Relaxed structures from a DFT study of gaseous Si(OtBu)2; name: bis(tert-butoxo)silicon

They can include metastable forms and fragments. An ion may have rearranged or come apart. Learned potentials proposed many of the starting structures.

The neutral form of Si(OtBu)2 (8 C, 18 H, 2 O and 1 Si atoms, singlet), relaxed in ωB97X-D3(BJ):
29
pbc="F F F"
Si 1.143 -0.621 1.258
C -0.103 2.234 2.249
C -0.972 1.151 1.604
C -1.667 0.3 2.669
C -1.999 1.777 0.66
O -0.147 0.304 0.781
H 0.435 2.801 1.473
H 0.637 1.786 2.93
H -0.724 2.936 2.827
H -2.243 -0.509 2.193
H -2.358 0.914 3.268
H -0.929 -0.152 3.351
H -2.679 2.447 1.209
H -1.491 2.359 -0.124
H -2.597 0.991 0.174
C 2.177 -2.263 -2.24
C 1.209 -1.321 -1.525
C -0.226 -1.841 -1.632
C 1.327 0.098 -2.082
O 1.612 -1.323 -0.14
H 1.94 -2.323 -3.314
H 2.114 -3.274 -1.809
H 3.211 -1.904 -2.127
H -0.3 -2.844 -1.184
H -0.529 -1.911 -2.689
H -0.92 -1.167 -1.11
H 1.089 0.107 -3.158
H 2.356 0.471 -1.953
H 0.637 0.776 -1.562

The cation of Si(OtBu)2 (8 C, 18 H, 2 O and 1 Si atoms, charge +1, doublet), relaxed in ωB97X-D3(BJ):
29
pbc="F F F"
Si 0.223 -0.009 0.255
C -1.509 1.346 2.641
C -1.418 2.027 1.283
C -2.774 2.498 0.777
C -0.367 3.126 1.244
O -0.992 0.987 0.293
H -0.52 0.982 2.97
H -2.216 0.504 2.612
H -1.863 2.063 3.395
H -2.688 2.924 -0.233
H -3.161 3.277 1.452
H -3.494 1.668 0.755
H -0.658 3.943 1.92
H 0.614 2.75 1.581
H -0.268 3.539 0.23
C 1.912 -1.525 -2.712
C 1.299 -2.02 -1.411
C 2.333 -2.181 -0.304
C 0.449 -3.267 -1.599
O 0.339 -0.95 -0.995
H 2.602 -2.288 -3.102
H 2.48 -0.596 -2.555
H 1.132 -1.345 -3.465
H 2.9 -1.248 -0.15
H 3.055 -2.965 -0.576
H 1.856 -2.485 0.643
H 1.088 -4.092 -1.949
H -0.335 -3.093 -2.35
H -0.021 -3.574 -0.653
